Relaxed structures: amorphous Zn62Si24W14 oxide

A learned potential made each cell by melting and quenching, and DFT then relaxed it at 0 K.

A cell of the glass, with its volume free (O61Si9W6Zn25), relaxed in r2SCAN+rVV10:
101
Lattice="10.8596 0 0 0 10.8596 0 0 0 10.8596" pbc="T T T"
W 5.454 2.482 0.049
Zn 5.041 8.394 0.005
O 7.56 9.61 0.002
O 8.699 6.68 0.071
O 1.162 7.392 0.19
Zn 3.258 10.636 0.212
Si 4.302 5.523 0.345
Zn 10.075 3.088 0.433
O 8.214 4.019 0.393
O 5.376 6.682 0.739
Zn 10.399 0.104 0.922
O 6.234 0.892 0.86
Zn 8.588 8.244 1.049
O 10.316 9.059 1.23
Si 0.797 8.219 1.534
O 4.519 9.762 1.474
O 3.57 4.981 1.69
O 5.778 3.202 1.791
W 6.936 10.466 1.922
O 8.585 0.119 2.048
O 10.803 3.808 2.04
O 1.98 9.245 1.978
Zn 7.35 4.285 2.238
Zn 1.514 2.809 2.346
O 7.091 8.599 2.276
O 0.077 1.241 2.402
O 3.321 2.5 2.588
Zn 10.063 5.345 2.742
O 0.491 7.138 2.739
Si 3.479 9.22 2.686
Zn 5.662 7.146 2.905
O 8.219 5.812 2.988
O 3.844 7.751 3.132
W 4.21 4.031 3.233
O 8.348 2.594 3.269
O 5.617 5.228 3.414
O 6.368 0.144 3.564
W 9.986 1.918 3.857
O 3.465 10.302 3.908
O 0.953 2.448 4.298
O 9.802 8.563 4.347
Zn 6.855 1.856 4.407
O 3.014 4.639 4.371
Si 0.026 7.347 4.351
Zn 7.962 8.378 4.471
O 5.131 2.826 4.603
O 6.111 8.345 4.628
Zn 2.193 0.872 4.726
O 10.253 5.897 4.718
O 9.582 0.489 4.771
Zn 8.277 5.654 4.944
Zn 5.116 10.009 5.048
O 9.81 3.169 5.379
O 1.263 7.487 5.373
Zn 1.611 3.763 5.554
Zn 2.493 8.932 5.594
O 1.294 10.363 5.599
O 2.898 2.251 5.943
Si 4.49 2.223 6.043
Zn 5.488 7.348 6.132
Zn 10.41 9.974 6.085
O 5.099 0.704 6.212
O 7.65 1.799 6.205
O 7.616 4.394 6.201
O 7.745 7.143 6.241
Si 8.574 3.111 6.445
O 4.16 8.816 6.484
O 1.292 4.942 7.023
O 4.752 5.943 7.083
Zn 0.383 6.815 7.128
O 9.944 8.41 7.12
O 5.119 2.972 7.327
Zn 6.078 4.637 7.48
Zn 2.976 5.782 7.469
Si 8.658 7.519 7.539
Zn 6.352 1.36 7.688
O 9.229 3.046 7.941
O 10.617 0.259 8.003
Zn 0.181 3.923 8.22
O 9.411 6.211 8.209
Zn 3.914 9.517 8.203
O 2.591 0.075 8.294
O 1.841 7.269 8.35
O 7.604 0.039 8.435
O 7.701 8.257 8.616
Zn 8.985 1.294 8.835
O 1.41 2.545 8.856
W 1.147 0.805 9.019
O 7.122 5.187 9.008
O 5.512 9.541 9.335
Si 7.133 9.615 9.291
O 6.575 2.284 9.55
O 10.394 4.549 9.911
W 8.651 5.251 9.916
Si 2.286 7.413 9.886
O 3.201 8.758 10.04
O 3.235 6.104 10.126
O 10.102 1.428 10.377
O 4.891 4.217 10.425
O 3.971 1.555 10.594
O 1.394 0.127 10.729

A cell of the glass, with its volume free (O59Si10W5Zn24), relaxed in r2SCAN+rVV10:
98
Lattice="10.9193 0 0 0 10.9193 0 0 0 10.9193" pbc="T T T"
O 10.515 9.918 0.044
O 9.355 2.498 0.201
O 4.855 9.763 0.171
W 0.954 8.709 0.398
W 4.888 0.559 0.717
O 6.565 1.137 0.729
Zn 10.872 0.847 0.79
O 7.522 9.236 0.911
O 0.828 3.728 1.186
O 2.526 7.666 1.162
O 9.898 5.668 1.345
Zn 4.199 8.414 1.49
O 5.873 7.186 1.603
Zn 9.292 9.489 1.696
Zn 9.722 3.65 1.844
O 1.437 0.525 2.101
O 0.073 8.462 2.087
Si 6.724 8.497 2.143
O 9.55 0.395 2.292
O 4.107 0.835 2.309
Zn 7.718 1.139 2.281
Zn 0.807 5.297 2.362
Zn 8.708 6.393 2.578
O 8.098 3.001 2.662
O 5.453 9.317 2.735
O 7.159 5.346 3.129
O 8.049 8.157 3.1
Zn 5.455 6.198 3.24
O 2.752 2.962 3.287
W 2.133 1.317 3.548
O 10.623 4.183 3.563
O 1.482 6.578 3.6
O 6.896 0.445 3.832
Si 7.37 3.893 3.797
O 3.869 5.438 4.012
Zn 0.114 7.93 3.995
Zn 5.109 10.8 3.954
Zn 9.869 0.302 4.197
O 6.031 3.212 4.388
Zn 4.171 3.572 4.546
O 3.209 0.345 4.647
O 0.668 1.518 4.575
O 9.687 6.392 4.642
Si 2.769 6.491 4.574
O 3.543 7.927 4.62
O 6.096 7.318 4.796
Si 9.91 4.734 4.896
O 8.404 4.135 5.049
O 10.705 9.531 5.011
Zn 7.967 7.276 5.183
Zn 7.031 1.588 5.3
Si 4.936 8.187 5.49
O 8.944 1.224 5.594
O 5.135 9.764 5.666
O 3.105 3.215 6.115
O 2.186 6.182 6.084
O 10.714 4.144 6.194
Zn 10.543 2.107 6.342
Zn 1.609 4.438 6.63
Si 0.283 9.762 6.589
Zn 3.52 10.475 6.556
O 1.855 9.328 6.733
O 4.634 7.534 6.955
O 8.1 7.407 7.092
O 10.828 0.287 7.162
O 6.712 1.741 7.165
Zn 8.554 0.561 7.413
Zn 2.241 7.593 7.391
O 6.611 4.51 7.475
O 10.445 8.588 7.479
Si 3.232 2.606 7.627
O 2.919 1.032 7.665
Si 6.226 3.052 7.986
Si 8.941 8.413 8.076
O 9.42 2.426 8.188
O 4.64 2.985 8.294
Zn 7.059 6.144 8.286
O 8.153 9.841 8.325
O 1.995 3.428 8.364
O 4.286 9.698 8.399
Si 4.616 8.131 8.497
O 3.27 7.317 9.01
O 5.986 7.627 9.206
Zn 3.025 0.017 9.31
O 7.049 2.797 9.454
W 8.8 3.304 9.601
O 8.383 5.081 9.575
O 8.864 7.744 9.554
O 10.761 4.326 9.674
Zn 7.208 8.941 9.984
O 0.63 7.292 10.25
W 1.334 3.52 10.337
O 3.96 1.426 10.413
O 1.178 1.735 10.375
Zn 9.778 6.269 10.414
O 2.135 9.795 10.549
O 2.798 4.57 10.617
Zn 2.739 6.43 10.584

A cell of the glass, with its volume free (O61Si9W6Zn25), relaxed in r2SCAN+rVV10:
101
Lattice="11.0082 0 0 0 11.0082 0 0 0 11.0082" pbc="T T T"
O 10.028 3.348 0.027
Si 10.121 8.067 0.057
O 6.784 10.26 0.116
O 1.566 3.981 0.212
O 8.171 5.354 0.152
Zn 10.366 0.222 0.27
Si 7.327 6.723 0.277
O 8.453 7.93 0.277
W 3.202 9.72 0.33
O 10.867 6.69 0.442
O 3.376 6.122 0.662
Zn 1.703 6.839 0.899
O 10.631 9.349 0.924
Zn 9.953 5.042 0.978
O 4.715 9.144 1.195
O 3.962 2.72 1.368
Zn 3.03 4.429 1.453
Si 6.086 10.09 1.54
O 2.18 10.462 1.566
Zn 5.839 2.212 1.699
O 6.448 6.55 1.657
O 6.731 3.873 2.236
O 5.516 0.438 2.279
O 10.602 0.649 2.298
Zn 0.632 9.864 2.558
O 1.709 3.569 2.807
O 1.349 7.367 2.814
O 9.244 7.469 2.836
O 6.9 9.468 2.797
Zn 3.028 2.104 2.924
O 10.669 5.332 2.854
W 6.011 5.322 3.008
O 4.247 5.265 3.098
O 8.123 1.05 3.635
Si 0.493 4.177 3.649
W 10.77 7.286 3.73
W 9.852 1.322 3.789
Zn 7.724 8.17 3.825
O 10.274 3.088 3.898
O 2.337 0.67 3.973
Zn 6.389 11.005 4.087
O 6.694 6.582 4.188
O 10.942 9.094 4.192
O 3.88 2.992 4.636
O 6.16 4.314 4.75
Zn 3.038 4.827 4.886
O 1.116 4.695 5.039
O 4.744 10.363 5.013
O 10.589 0.552 5.17
O 6.109 1.683 5.409
Si 5.297 3.099 5.398
O 10.449 6.681 5.389
W 3.132 10.971 5.422
O 3.782 6.522 5.735
O 8.14 8.14 5.73
Zn 5.647 6.202 5.801
O 2.157 9.55 5.8
O 7.431 10.667 5.967
Zn 0.249 9.888 6.13
Zn 8.676 6.201 6.345
O 8.42 2.132 6.52
Si 7.117 1.153 6.64
O 3.103 1.108 6.825
O 9.62 4.532 6.795
Si 8.144 9.387 6.752
O 5.087 3.511 6.94
Zn 0.558 5.144 6.971
O 9.619 9.878 7.144
O 2.643 4.831 7.184
O 6.905 6.052 7.205
Si 3.063 6.423 7.246
O 1.613 7.125 7.489
Zn 3.324 3.092 7.623
Si 9.145 3.181 7.603
O 6.48 1.001 8.066
Zn 6.311 4.412 8.132
O 7.309 9.001 8.107
O 0.977 10.388 8.122
O 10.358 2.301 8.263
O 4.207 6.9 8.318
Zn 6.114 7.507 8.287
Zn 10.272 0.329 8.438
Zn 0.928 8.507 8.635
O 7.994 3.578 8.674
O 0.499 4.499 8.84
Zn 2.168 0.663 8.857
O 2.689 2.491 9.285
O 10.201 8.385 9.494
Zn 7.145 0.844 9.847
O 5.307 4.384 9.788
Zn 8.123 9.391 9.838
O 8.997 0.136 9.909
W 0.546 3.165 10.042
Zn 4.438 6.07 10.147
O 3.611 10.923 10.128
O 6.243 7.095 10.172
O 0.681 1.256 10.311
Zn 4.336 2.75 10.378
Zn 7.288 3.784 10.519
O 2.223 8.463 10.53
O 6.31 2.192 10.859

A cell of the glass, with its volume free (O59Si10W5Zn24), relaxed in r2SCAN+rVV10:
98
Lattice="10.8353 0 0 0 10.8353 0 0 0 10.8353" pbc="T T T"
Zn 2.755 10.681 0.048
W 9.227 0.145 0.243
O 4.707 0.263 0.305
Si 9.821 6.575 0.465
Zn 2.495 2.756 0.61
O 7.639 10.239 0.645
O 9.604 1.834 0.678
O 0.567 6.148 0.739
O 2.884 4.741 0.844
O 8.899 5.237 0.775
O 5.593 8.59 1.005
O 6.064 5.618 1.146
O 9.701 7.828 1.49
Zn 0.425 8.972 1.479
O 1.93 9.973 1.641
W 5.711 10.343 1.572
Zn 4.211 5.261 2.087
O 9.812 10.396 2.144
O 6.572 1.053 2.254
O 3.052 2.107 2.368
Zn 5.134 2.176 2.482
Zn 5.885 7.549 2.53
Zn 7.742 5.097 2.568
Zn 8.677 8.856 2.734
O 0.997 3.77 2.899
O 4.516 10.344 2.951
O 4.936 3.885 3.11
O 3.965 6.949 3.164
O 6.902 9.204 3.154
Zn 2.645 10.746 3.178
O 9.213 6.042 3.432
O 1.214 7.233 3.373
Si 1.986 2.675 3.508
Zn 0.247 5.371 3.466
Zn 10.289 0.608 3.594
O 6.51 6.274 3.807
O 1.34 1.223 3.982
O 7.677 3.76 3.987
W 2.68 7.536 4.302
O 9.731 2.054 4.651
Zn 5.808 3.956 4.741
O 9.34 8.33 4.695
O 2.72 9.293 4.755
O 2.695 3.275 4.86
Si 9.278 6.679 4.919
Zn 6.444 9.684 4.908
Si 8.419 2.846 5.091
O 10.673 6.058 5.391
Si 6.413 6.524 5.409
O 7.164 1.87 5.509
O 10.612 10.405 5.53
O 5.685 7.947 5.696
O 2.593 6.554 5.775
O 5.244 0.036 5.866
O 7.991 6.509 5.944
Zn 0.448 1.315 5.989
Si 9.425 9.415 5.98
O 5.619 5.296 6.142
O 7.976 10.132 6.107
O 4.834 2.588 6.189
Si 3.178 2.699 6.297
Zn 3.375 10.4 6.281
Si 5.947 1.379 6.431
O 8.827 3.7 6.419
O 2.502 1.25 6.583
Zn 0.865 6.233 6.976
O 9.61 8.549 7.342
O 0.199 2.558 7.416
O 2.893 3.752 7.489
Zn 5.481 8.349 7.591
Si 9.901 3.737 7.655
Zn 4.37 5.022 7.685
O 3.649 9.168 7.704
O 1.29 7.952 7.917
O 6.401 1.189 7.966
O 10.602 5.127 7.975
Zn 7.565 10.306 8.075
O 4.415 6.829 8.385
Zn 8.259 7.212 8.398
O 6.985 8.621 8.609
Zn 1.62 2.653 8.745
W 2.899 7.824 8.795
O 9.063 3.326 8.987
Zn 10.604 8.654 8.987
Zn 7.584 2.154 9.101
O 7.273 5.663 9.111
O 8.694 0.487 9.33
O 4.852 4.393 9.544
O 2.227 6.145 9.518
O 9.655 7.136 9.797
O 2.312 1.501 10.071
O 0.912 3.867 10.324
O 2.846 8.763 10.266
W 6.367 4.795 10.353
O 10.61 9.894 10.456
O 7.01 3.162 10.693
Si 1.658 5.265 10.745
Zn 9.789 3.639 10.758

A cell of the glass, with its volume free (O61Si9W6Zn25), relaxed in r2SCAN+rVV10:
101
Lattice="11.1567 0 0 0 11.1567 0 0 0 11.1567" pbc="T T T"
O 6.788 1.013 0.014
Si 10.334 2.732 0.033
Zn 6.267 10.23 0.029
O 10.457 4.362 0.121
O 1.433 10.447 0.319
O 4.317 10.355 0.388
Zn 1.781 1.114 0.631
O 8.819 2.549 0.622
Si 8.848 9.782 0.933
O 0.207 2.085 1.104
O 7.408 8.95 1.067
Si 7.844 1.402 1.189
O 1.266 7.152 1.226
Zn 0.631 9.058 1.183
Zn 2.906 4.275 1.265
Zn 6.613 6.291 1.282
O 3.178 2.454 1.559
O 8.633 0.062 1.698
Zn 9.358 6.957 1.699
O 9.974 8.875 1.696
Si 4.126 10.296 1.997
O 1.156 4.614 2.145
O 8.001 5.681 2.447
O 3.552 8.827 2.379
O 7.14 2.122 2.456
O 3.042 0.189 2.595
O 5.615 10.511 2.597
O 5.606 7.28 2.661
O 3.385 5.698 2.799
Zn 0.321 2.823 2.914
Zn 8.105 3.759 2.997
Zn 6.777 8.985 2.958
Si 3.123 1.768 3.056
W 1.058 6.102 3.184
O 10.503 6.526 3.26
W 3.928 7.294 3.411
O 9.846 3.331 3.649
Zn 6.156 1.006 3.652
O 1.973 7.596 3.786
O 1.846 2.218 3.908
O 4.467 1.958 3.964
O 8.159 8.265 4.007
Zn 8.393 6.43 4.305
O 6.846 3.731 4.664
O 1.243 5.252 4.793
O 6.888 10.893 4.91
O 4.348 7.152 5.122
O 4.262 10.09 5.287
Zn 9.965 3.736 5.438
Zn 8.283 9.51 5.42
Zn 4.072 2.578 5.701
O 8.686 5.255 5.758
O 3.462 4.461 5.942
Si 5.76 10.19 5.873
O 10.529 7.323 6.232
O 9.896 10.066 6.305
W 7.076 3.733 6.425
O 6.525 8.834 6.371
W 1.768 4.845 6.645
Zn 4.721 5.945 6.573
Zn 2.99 10.721 6.56
O 8.667 2.79 6.681
O 0.186 4.009 6.749
O 5.659 2.703 6.829
O 1.654 9.283 6.772
W 11.039 8.858 6.96
O 3.118 1.504 7.138
O 6.455 5.336 7.076
O 5.634 11.156 7.181
Zn 9.148 6.297 7.276
O 1.817 6.479 7.299
Zn 2.912 8.021 8.142
Zn 6.248 8.036 8.141
O 2.353 3.861 8.18
O 4.548 6.939 8.251
Zn 9.335 3.046 8.511
O 7.962 7.243 8.515
O 3.556 10.048 8.485
Si 5.051 10.75 8.615
O 10.739 8.654 8.675
W 3.366 2.399 8.789
O 7.42 3.538 8.832
O 9.652 5.134 8.839
O 4.818 1.076 9.276
Zn 7.488 5.43 9.349
O 6.03 9.691 9.333
O 4.55 3.58 9.552
O 10.481 2.207 9.693
Zn 9.01 8.331 9.694
Zn 6.348 2.347 9.807
Zn 4.557 5.644 9.788
O 2.275 1.74 9.965
O 0.708 6.101 9.96
O 2.469 7.968 10.073
Si 10.362 5.581 10.236
Zn 2.838 9.851 10.382
O 9.078 9.992 10.529
O 6.216 5.874 10.707
Si 1.875 6.715 10.901
O 9.461 6.753 10.928
O 3.06 5.601 11.071

A cell of the glass, with its volume free (O59Si10W5Zn24), relaxed in r2SCAN+rVV10:
98
Lattice="10.6271 0 0 0 10.6271 0 0 0 10.6271" pbc="T T T"
O 2.259 2.908 0.019
Zn 2.467 9.47 0.108
O 1.902 7.629 0.206
O 7.253 0.63 0.342
O 9.684 2.234 0.3
O 4.186 4.677 0.329
O 5.185 2.392 0.526
O 7.283 5.344 0.476
O 0.513 5.538 0.492
Zn 3.077 6.167 0.597
Zn 1.083 1.609 0.714
Zn 9.113 10.469 0.82
O 4.592 7.532 1.2
Si 6.442 1.698 1.273
Zn 3.159 3.499 1.654
O 0.065 0.464 1.836
O 7.513 2.832 1.792
O 3.245 9.663 1.945
Zn 9.428 2.263 2.236
W 7.183 4.825 2.178
O 2.316 5.273 2.187
W 0.319 5.327 2.31
O 10.048 7.036 2.294
O 8.374 9.188 2.324
O 5.843 0.878 2.548
O 0.277 3.554 2.468
Zn 3.934 0.697 2.586
Si 4.056 8.397 2.585
O 8.861 4.894 2.78
O 2.942 2.19 2.991
O 6.447 6.225 2.96
O 5.738 3.809 3.19
Si 9.245 8.131 3.233
Zn 6.91 10.096 3.274
O 5.361 8.829 3.363
O 3.078 7.516 3.525
Zn 0.3 0.155 3.701
O 10.476 8.932 3.93
O 9.511 1.515 4.035
Zn 3.059 5.607 3.954
O 0.871 5.761 4.102
Zn 1.253 7.713 4.291
O 8.429 7.358 4.423
Zn 6.464 7.629 4.534
Zn 2.356 2.141 4.813
O 7.095 2.184 4.834
O 1.848 0.189 4.928
W 5.53 3.264 4.95
O 4.066 4.491 5.038
O 7.054 9.69 5.118
Si 8.658 1.967 5.32
O 4.463 1.891 5.564
Zn 0.085 4.539 5.682
O 1.588 3.434 5.889
O 9.146 3.397 5.933
O 5.558 7.098 6.097
O 1.419 8.39 6.105
O 6.33 4.176 6.257
Zn 8.831 7.065 6.348
Si 1.88 9.946 6.31
O 8.653 0.765 6.415
Si 7.671 10.073 6.534
O 10.61 6.29 6.574
Zn 4.034 7.97 6.645
Zn 2.912 4.559 6.664
O 2.73 6.486 6.771
O 3.442 9.809 6.831
Zn 4.72 0.623 7.108
O 8.503 8.814 7.152
Si 1.254 7.022 7.325
Zn 8.025 3.989 7.425
O 0.864 10.592 7.351
Zn 6.02 5.943 7.507
O 6.47 10.467 7.586
O 7.946 5.923 7.78
O 3.12 3.805 8.405
O 0.903 8.11 8.533
O 0.029 1.938 8.61
O 4.924 1.774 8.7
Si 0.382 0.35 8.831
O 7.963 2.507 8.75
O 5.73 4.392 8.814
O 1.323 5.87 8.782
O 4.857 7.103 8.872
Zn 8.896 8.614 8.994
Zn 6.786 0.996 9.104
O 9.808 4.238 9.152
Si 9.433 2.683 9.416
Zn 1.224 4.027 9.442
W 4.475 3.398 9.533
O 9.67 10.301 9.504
Zn 8.595 5.696 9.657
O 1.595 0.238 9.898
Si 0.705 6.991 9.86
O 9.713 7.235 10.031
O 7.098 8.443 10.05
O 4.479 9.647 9.961
W 5.37 8.157 10.193
